Relaxed structures: Fm-3m Al(111) on P-3m1 PtSe2(0001)

7 cells of Al(111) on 4 of PtSe2(0001), with [12-3] along [11-20]; the film is strained by +0.2% and +0.2% in the plane and +0.0% along its normal. The learned potential PET-MAD placed the film on the substrate, for up to three pairs of terminations. DFT then relaxed up to 6 Å on each side of the interface, with the rest of the substrate held and the rest of the film rigid, and the same atoms of each slab alone.

The interface (Al42Pt12Se24), relaxed in r2SCAN+rVV10:
78
Lattice="7.4606 0 0 -3.7303 6.461 0 0 0 40.32" pbc="T T F"
Se 1.87 1.076 6.607
Se 5.601 1.076 6.607
Se 0.005 4.306 6.607
Se 3.736 4.306 6.607
Pt -1.86 3.23 7.912
Pt 1.87 3.23 7.912
Pt -3.725 6.46 7.912
Pt 0.005 6.46 7.912
Se 0.003 2.152 9.198
Se 3.733 2.152 9.198
Se -1.863 5.383 9.198
Se 1.868 5.383 9.198
Se 1.865 1.077 11.898
Se 5.595 1.077 11.898
Se 0 4.307 11.898
Se 3.73 4.307 11.898
Pt 0 0 13.201
Pt 3.73 0 13.201
Pt -1.865 3.231 13.201
Pt 1.865 3.231 13.201
Se 0 2.154 14.504
Se 3.73 2.154 14.504
Se -1.865 5.384 14.504
Se 1.865 5.384 14.504
Se 0.001 4.306 17.02
Se 1.873 1.066 17.061
Se 5.601 1.073 17.059
Se 3.732 4.302 17.059
Pt -1.86 3.232 18.334
Pt 1.867 3.221 18.331
Pt 0.011 6.454 18.34
Pt -3.725 6.454 18.364
Se 0.018 2.176 19.669
Se -1.838 5.356 19.68
Se 1.839 5.367 19.673
Se 3.743 2.156 19.76
Al 0.521 2.705 22.206
Al -1.598 4.574 22.212
Al 1.082 5.481 22.203
Al 2.657 0.862 22.324
Al 5.327 1.791 22.303
Al 3.195 3.642 22.305
Al 3.727 6.41 22.398
Al 4.251 0.57 24.633
Al -0.54 1.512 24.64
Al 2.109 2.417 24.629
Al 4.776 3.343 24.626
Al -0.014 4.261 24.603
Al 2.626 5.185 24.636
Al -2.137 6.09 24.643
Al 5.835 0.27 26.962
Al 1.039 1.193 26.962
Al 3.703 2.116 26.962
Al -1.093 3.039 26.962
Al 1.572 3.962 26.962
Al 4.236 4.885 26.962
Al -0.56 5.808 26.962
Al 2.638 0.886 29.258
Al 5.302 1.809 29.258
Al 0.506 2.732 29.258
Al 3.171 3.655 29.258
Al -1.625 4.578 29.258
Al 1.039 5.501 29.258
Al 3.704 6.424 29.258
Al 4.241 0.573 31.55
Al -0.556 1.496 31.55
Al 2.109 2.419 31.55
Al 4.773 3.342 31.55
Al -0.023 4.265 31.55
Al 2.642 5.188 31.55
Al -2.154 6.111 31.55
Al 5.838 0.259 33.865
Al 1.042 1.182 33.865
Al 3.706 2.105 33.865
Al -1.09 3.028 33.865
Al 1.575 3.951 33.865
Al 4.239 4.874 33.865
Al -0.557 5.797 33.865

The strained slab of Fm-3m Al(111) alone (Al42), relaxed in r2SCAN+rVV10:
42
Lattice="7.4606 0 0 -3.7303 6.461 0 0 0 25.6" pbc="T T F"
Al 2.687 0.862 7.008
Al 5.352 1.785 7.008
Al 0.556 2.708 7.008
Al 3.22 3.631 7.008
Al -1.576 4.554 7.008
Al 1.089 5.477 7.008
Al 3.753 6.4 7.008
Al 4.265 0.558 9.335
Al -0.531 1.481 9.335
Al 2.133 2.404 9.335
Al 4.798 3.327 9.335
Al 0.002 4.25 9.335
Al 2.666 5.173 9.335
Al -2.13 6.096 9.335
Al 5.861 0.257 11.652
Al 1.065 1.18 11.652
Al 3.729 2.103 11.652
Al -1.067 3.026 11.652
Al 1.598 3.949 11.652
Al 4.262 4.872 11.652
Al -0.534 5.795 11.652
Al 2.663 0.872 13.948
Al 5.328 1.795 13.948
Al 0.532 2.718 13.948
Al 3.196 3.641 13.948
Al -1.6 4.564 13.948
Al 1.065 5.487 13.948
Al 3.729 6.41 13.948
Al 4.266 0.56 16.241
Al -0.53 1.483 16.241
Al 2.135 2.406 16.241
Al 4.799 3.329 16.241
Al 0.003 4.252 16.241
Al 2.667 5.175 16.241
Al -2.129 6.098 16.241
Al 5.863 0.246 18.556
Al 1.067 1.169 18.556
Al 3.732 2.092 18.556
Al -1.064 3.015 18.556
Al 1.6 3.938 18.556
Al 4.265 4.861 18.556
Al -0.531 5.784 18.556
